Relaxed surfaces of La2Ti2Zr4N9 (C2/m)

Miller indices refer to the conventional cell with roughly a = 5.6 Å, b = 9.8 Å, c = 8.2 Å, beta = 90.3°. A slab's termination, or an adsorbate's site, needn't be the most stable one. Unless it was free, the lattice is the bulk crystal's, which may come from another functional.

A (13-2) slab (10 La, 45 N, 10 Ti and 20 Zr atoms), relaxed in PBEsol:
85
Lattice="9.5631 0 0 -0.0248 10.0663 0 0 0 25.3766" pbc="T T F"
N 9.424 0.495 7.835
La 1.748 8.363 7.895
N 3.104 0.48 7.998
La 7.766 8.507 7.954
N 6.518 0.563 8.071
Zr 1.525 1.863 8.134
Zr 4.776 1.855 8.057
N 3.112 3.539 8.126
N 6.369 3.516 8.077
N 0.028 3.538 8.164
Zr 4.747 5.121 8.232
N 3.024 6.404 8.235
N 0.029 6.565 8.174
Ti 8.006 1.781 8.255
Zr 7.983 5.03 8.271
N 6.409 6.503 8.321
Ti 1.612 5.002 8.401
N 4.724 1.96 10.089
N 7.952 1.919 10.194
N 1.672 1.995 10.196
N 4.763 5.014 10.318
Zr 0.003 3.377 10.387
Ti 3.208 3.413 10.398
Zr 6.33 3.42 10.391
N 1.601 4.991 10.354
N 7.957 5.03 10.379
Zr 3.209 6.634 10.449
Zr -0.014 6.722 10.428
Ti 6.302 6.672 10.409
N 1.628 8.109 10.409
N 7.829 8.051 10.429
La 3.142 10.031 10.415
La 6.35 10.024 10.46
N 4.83 8.068 10.583
N 3.167 3.443 12.42
N 6.485 3.539 12.531
N 9.494 3.511 12.53
Zr 4.798 4.932 12.58
Ti 8.011 4.943 12.605
Zr 1.565 4.976 12.648
N 6.404 6.51 12.633
La 1.598 1.482 12.661
La 7.976 1.529 12.716
N -0.007 6.538 12.688
N 3.145 6.566 12.743
Zr 7.984 8.101 12.729
Ti 1.538 8.134 12.772
Zr 4.751 8.144 12.797
N 3.064 9.538 12.846
N 0.055 9.566 12.846
N 6.381 9.634 12.956
N 4.719 5.009 14.793
La 3.199 3.053 14.917
N 1.72 5.026 14.948
Zr 0 6.355 14.948
Zr 6.34 6.443 14.927
La 6.407 3.045 14.961
N 7.921 4.967 14.968
Ti 3.247 6.405 14.967
N 1.592 8.047 14.998
N 7.948 8.086 15.023
Zr -0.017 9.7 14.989
Zr 3.219 9.657 14.986
Ti 6.341 9.663 14.978
N 4.786 8.063 15.058
N 7.902 1.015 15.18
N 1.622 1.091 15.183
N 4.85 1.051 15.288
Ti 7.937 8.075 16.976
Ti 1.567 1.23 17.122
N 3.14 6.573 17.056
N 6.525 6.673 17.142
Zr 1.566 8.047 17.106
Zr 4.801 7.956 17.144
Zr 8.048 1.147 17.243
N 9.52 6.512 17.202
N 9.521 9.539 17.213
Zr 4.797 1.155 17.319
N 3.056 2.447 17.306
N 6.437 9.538 17.25
N 3.18 9.561 17.3
N 6.469 2.53 17.379
La 1.783 4.57 17.423
N 0.15 2.516 17.542
La 7.801 4.714 17.482

A (001) slab (4 La, 18 N, 4 Ti and 8 Zr atoms), relaxed in PBEsol:
34
Lattice="5.5152 0 0 -2.7484 4.7815 0 0 0 32.5086" pbc="T T F"
La 2.694 1.687 8.112
N 3.595 0.103 9.518
N 1.047 1.662 9.652
N 3.525 3.093 9.653
Zr -0.861 1.54 10.693
Zr -0.917 4.699 10.69
Ti 1.844 3.131 10.8
N 2.709 1.589 12.045
N 0.04 3.137 12.026
N 2.753 4.748 12.021
Ti 0.888 1.546 13.395
Zr 3.647 3.191 13.36
Zr 0.938 4.763 13.35
N 1.83 0.028 14.484
N -0.877 1.594 14.479
N 1.763 3.046 14.462
La 2.726 1.567 16.253
La 0 3.144 16.255
N 0.963 1.665 18.046
N 3.603 3.117 18.03
N 0.896 4.683 18.025
Zr 4.594 1.52 19.149
Ti 1.838 3.164 19.114
Zr -0.96 4.729 19.159
N 2.686 1.574 20.483
N 0.017 3.122 20.464
N 2.74 4.744 20.487
Ti 0.882 1.58 21.709
Zr 3.643 0.012 21.819
Zr 3.587 3.171 21.816
N -0.799 1.618 22.855
N 1.679 3.048 22.857
N -0.869 4.608 22.99
La 0.031 3.024 24.397

A (101) slab (10 La, 45 N, 10 Ti and 20 Zr atoms), relaxed in PBEsol:
85
Lattice="9.5473 0 0 0 10.1049 0 0 0 25.5109" pbc="T T F"
N 0 9.701 7.83
La 1.761 1.644 8.019
La 7.787 1.644 8.019
N 3.214 9.544 8.128
N 6.333 9.544 8.128
N 0 6.584 8.226
N 3.22 6.574 8.194
N 6.327 6.574 8.194
Zr 1.572 8.255 8.202
Zr 7.975 8.255 8.202
N 0 3.462 8.26
N 3.203 3.644 8.331
N 6.345 3.644 8.331
Zr 1.619 5.055 8.346
Zr 7.928 5.055 8.346
Ti 4.774 8.289 8.268
Ti 4.774 5.011 8.448
N 4.774 8.207 10.161
N 1.535 8.108 10.277
N 8.012 8.108 10.277
N 1.544 5.081 10.425
N 8.004 5.081 10.425
Ti 0 6.751 10.442
La 3.174 0.062 10.495
La 6.373 0.062 10.495
N 1.564 2.011 10.499
N 7.983 2.011 10.499
Ti 0 3.344 10.493
Zr 3.235 3.44 10.514
Zr 6.312 3.44 10.514
N 4.774 5.074 10.456
Zr 3.219 6.676 10.474
Zr 6.328 6.676 10.474
N 4.774 1.945 10.751
N 0 6.643 12.433
N 3.193 6.572 12.611
N 6.354 6.572 12.611
Zr 1.55 5.113 12.715
Zr 7.997 5.113 12.715
Ti 4.774 5.175 12.657
Zr 1.55 1.949 12.796
Zr 7.997 1.949 12.796
N 0 3.531 12.755
N 3.207 3.531 12.755
N 6.34 3.531 12.755
La 1.579 8.584 12.755
La 7.968 8.584 12.755
N 3.193 0.49 12.9
N 6.354 0.49 12.9
Ti 4.774 1.888 12.854
N 0 0.42 13.078
N 4.774 5.117 14.76
Zr 3.219 0.387 15.037
Zr 6.328 0.387 15.037
Zr 3.235 3.622 14.996
Zr 6.312 3.622 14.996
Ti 0 3.718 15.017
N 1.564 5.052 15.012
N 7.983 5.052 15.012
La 3.174 7.001 15.016
La 6.373 7.001 15.016
Ti 0 0.311 15.069
N 1.544 1.982 15.086
N 4.774 1.988 15.055
N 8.004 1.982 15.086
N 1.535 9.059 15.234
N 8.012 9.059 15.234
N 4.774 8.961 15.35
Ti 4.774 2.052 17.063
Zr 1.619 2.008 17.165
Zr 7.928 2.008 17.165
N 3.203 3.419 17.18
N 6.345 3.419 17.18
Ti 4.774 8.878 17.242
N 0 0.478 17.285
N 3.22 0.488 17.317
N 6.327 0.488 17.317
N 0 3.6 17.251
Zr 1.572 8.913 17.309
Zr 7.975 8.913 17.309
N 3.214 7.623 17.383
N 6.333 7.623 17.383
La 1.761 5.418 17.492
La 7.787 5.418 17.492
N 0 7.466 17.681

A (13-1) slab (8 La, 36 N, 8 Ti and 16 Zr atoms), relaxed in PBEsol:
68
Lattice="9.5631 0 0 4.7515 8.8674 0 0 0 26.1077" pbc="T T F"
La 8.244 7.707 7.704
N 4.561 0.624 8.011
N 7.927 0.398 8.214
N 1.832 0.286 8.319
Zr 6.354 1.633 8.693
Zr 9.547 1.56 8.681
Ti 3.138 1.628 8.921
N 11.175 3.111 9.14
N 7.903 3.169 9.156
N 4.798 3.185 9.268
Zr 3.187 4.542 9.749
Zr 9.51 4.61 9.705
Ti 6.339 4.564 9.845
N 7.816 6.011 9.854
N 4.802 5.968 10.044
N 11.155 5.915 10.123
La 12.527 7.867 10.087
La 6.308 7.898 10.442
N 6.448 1.103 10.705
N 9.486 1.065 10.658
N 3.144 1.062 10.775
Zr 4.801 2.391 11.329
Ti 7.979 2.438 11.337
Zr 1.513 2.423 11.384
N 6.392 3.955 11.705
N 9.526 3.99 11.702
N 3.143 3.976 11.779
Zr 7.985 5.533 12.218
Ti 11.067 5.565 12.182
Zr 4.747 5.543 12.269
N 12.604 6.872 12.583
N 9.611 6.923 12.67
N 6.37 6.941 12.79
La 11.197 8.834 12.964
La 3.117 0.033 13.144
N 7.945 1.926 13.318
N 4.704 1.944 13.438
N 1.711 1.996 13.524
Zr 9.568 3.324 13.838
Ti 3.248 3.302 13.926
Zr 6.33 3.335 13.89
N 11.171 4.891 14.329
N 4.789 4.877 14.405
N 7.923 4.912 14.403
Zr 12.801 6.445 14.723
Ti 6.335 6.43 14.77
Zr 9.514 6.476 14.778
N 11.171 7.805 15.333
N 7.866 7.765 15.403
N 4.828 7.802 15.45
La 8.007 0.969 15.666
La 1.788 1 16.021
N 3.159 2.953 15.985
N 9.512 2.9 16.064
N 6.499 2.856 16.254
Ti 7.976 4.304 16.263
Zr 4.805 4.257 16.403
Zr 11.127 4.325 16.358
N 9.516 5.683 16.839
N 6.411 5.698 16.951
N 3.14 5.756 16.968
Ti 11.177 7.239 17.186
Zr 7.961 7.235 17.414
Zr 4.768 7.308 17.427
N 12.482 8.581 17.789
N 6.387 8.469 17.894
N 9.753 8.243 18.097
La 6.07 1.161 18.404

A (111) slab (6 La, 27 N, 6 Ti and 12 Zr atoms), relaxed in PBEsol:
51
Lattice="5.5152 0 0 2.728 9.7129 0 0 0 28.1852" pbc="T T F"
Ti 5.954 8.6 8.031
N 4.582 9.712 8.523
N 5.267 6.979 8.634
N 6.282 3.873 8.806
La 5.593 1.789 8.985
Zr 4.654 4.991 9.398
N 7.158 8.959 9.417
Zr 3.589 8.018 9.493
N 3.757 3.112 10.115
N 2.808 6.079 10.084
Zr 1.882 4.127 10.548
Zr 6.436 7.158 10.645
La 2.879 0.877 10.663
N 5.479 5.253 11.308
N 4.556 8.169 11.272
N 0.911 2.316 11.366
Ti 4.623 3.3 12.085
Ti 3.595 6.409 12.067
N 7.37 7.384 12.568
N 2.793 4.475 12.687
N 3.693 1.592 12.824
Zr 1.788 2.537 13.4
Zr 6.401 5.554 13.386
La 5.483 8.927 13.42
N 4.509 6.61 13.831
N 5.505 3.671 14.093
N 0.986 0.732 14.354
Zr 4.609 1.787 14.8
Zr 3.707 4.804 14.785
La 2.74 8.127 14.765
N 1.802 5.75 15.361
N 2.702 2.867 15.498
N 6.368 9.67 15.618
Ti 1.9 0.932 16.118
Ti 6.387 4.041 16.1
N 4.584 5.025 16.819
N 5.531 2.088 16.878
N 3.666 8.886 16.913
Zr 4.574 0.183 17.541
La 2.615 6.465 17.522
Zr 3.612 3.214 17.637
N 2.687 1.263 18.101
N 1.738 4.23 18.07
Zr 4.634 9.037 18.692
Zr 0.84 2.351 18.788
N 6.58 8.095 18.768
La 5.417 5.553 19.2
N 4.728 3.469 19.379
N 0.228 0.363 19.551
N 3.641 7.343 19.662
Ti 7.784 8.454 20.154

A (201) slab (8 La, 36 N, 8 Ti and 16 Zr atoms), relaxed in PBEsol:
68
Lattice="9.5473 0 0 4.7736 8.8879 0 0 0 26.1248" pbc="T T F"
N 9.442 6.682 7.983
La 10.277 8.683 8.016
N 6.191 6.634 8.285
N 12.089 7.398 8.298
Zr 7.929 5.547 8.721
Zr 11.137 5.66 8.754
Ti 4.929 5.41 8.893
N 3.233 4.101 9.141
N 6.27 3.98 9.209
N 9.525 4.038 9.263
Zr 1.615 2.637 9.727
Zr 7.958 2.568 9.764
N 3.268 1.247 9.949
Ti 4.727 2.642 9.89
N 6.334 1.161 10.007
N 9.597 1.165 10.03
La 6.538 8.193 10.052
La 12.825 8.134 10.368
N 4.813 6.098 10.657
N 7.991 6.053 10.753
N 11.09 6.068 10.815
Ti 9.56 4.817 11.293
Zr 3.223 4.717 11.398
Zr 6.32 4.721 11.429
N 7.973 3.175 11.735
N 11.096 3.188 11.738
N 4.789 3.179 11.831
Zr 3.228 1.621 12.222
Zr 6.289 1.576 12.216
Ti 9.621 1.584 12.259
N 1.574 0.2 12.556
N 7.948 0.243 12.624
N 4.768 0.179 12.868
La 7.897 7.182 13.018
La 11.197 7.109 13.107
N 9.553 5.225 13.257
N 6.373 5.161 13.501
N 3.2 5.203 13.569
Ti 4.699 3.819 13.866
Zr 8.032 3.827 13.909
Zr 11.093 3.782 13.903
N 9.532 2.225 14.294
N 3.225 2.216 14.387
N 6.348 2.229 14.39
Zr 1.551 0.686 14.727
Zr 8.001 0.683 14.696
Ti 4.761 0.587 14.832
N 8.004 8.223 15.31
N 11.104 8.239 15.371
N 4.734 8.193 15.468
La 6.269 6.158 15.757
N 4.724 4.239 16.095
N 7.987 4.243 16.118
La 12.557 6.098 16.073
Ti 9.594 2.761 16.235
N 11.053 4.156 16.176
Zr 3.158 2.766 16.398
Zr 6.363 2.835 16.36
N 4.796 1.366 16.862
N 8.051 1.424 16.916
N 1.541 1.303 16.984
Ti 14.165 8.881 17.232
Zr 7.958 8.631 17.371
Zr 11.166 8.745 17.404
N 7.005 6.894 17.827
N 12.904 7.658 17.84
La 8.817 5.608 18.109
N 9.653 7.609 18.141

A (11-1) slab (6 La, 27 N, 6 Ti and 12 Zr atoms), relaxed in PBEsol:
51
Lattice="5.5152 0 0 2.7463 9.678 0 0 0 28.2688" pbc="T T F"
Zr 5.057 3.443 7.899
N 1.025 2.391 8.646
N 5.862 5.068 8.679
N 4.683 8.127 8.893
La 2.679 0.572 9.015
N 3.769 3.168 9.427
Zr 6.44 7.041 9.402
Ti 1.863 4.048 9.562
N 2.731 5.958 10.06
N 7.375 8.887 10.053
Ti 3.707 7.912 10.463
Zr 4.554 4.896 10.646
La 5.446 1.472 10.682
N 6.482 3.823 11.213
N 5.505 6.785 11.281
N 4.535 9.644 11.309
Zr 1.906 5.672 12.104
Zr 6.408 8.707 12.103
N 3.769 4.72 12.638
N 2.786 7.56 12.78
N 4.598 0.826 12.941
Zr 3.737 9.468 13.416
La 5.509 3.125 13.45
Ti 4.611 6.467 13.494
N 6.396 5.442 13.96
N 5.523 8.356 14.134
N 1.904 1.593 14.309
Ti 3.689 0.567 14.774
La 2.791 3.909 14.818
Zr 7.31 7.245 14.853
N 3.702 6.209 15.328
N 2.745 9.153 15.488
N 4.531 2.315 15.631
Zr 0.879 1.363 16.165
Zr 4.638 8.006 16.166
N 2.795 0.249 16.987
N 6.511 7.069 16.96
N 1.818 3.212 17.056
Zr 3.747 2.139 17.623
La 2.855 5.563 17.587
Ti 7.339 8.801 17.806
N 5.569 1.077 18.209
N 3.672 7.825 18.215
Ti 0.922 2.987 18.707
N 4.532 3.867 18.842
Zr 4.607 9.672 18.867
La 5.622 6.463 19.254
N 6.363 8.585 19.376
N 2.438 1.966 19.59
N 1.76 4.644 19.623
Zr 3.243 3.591 20.37
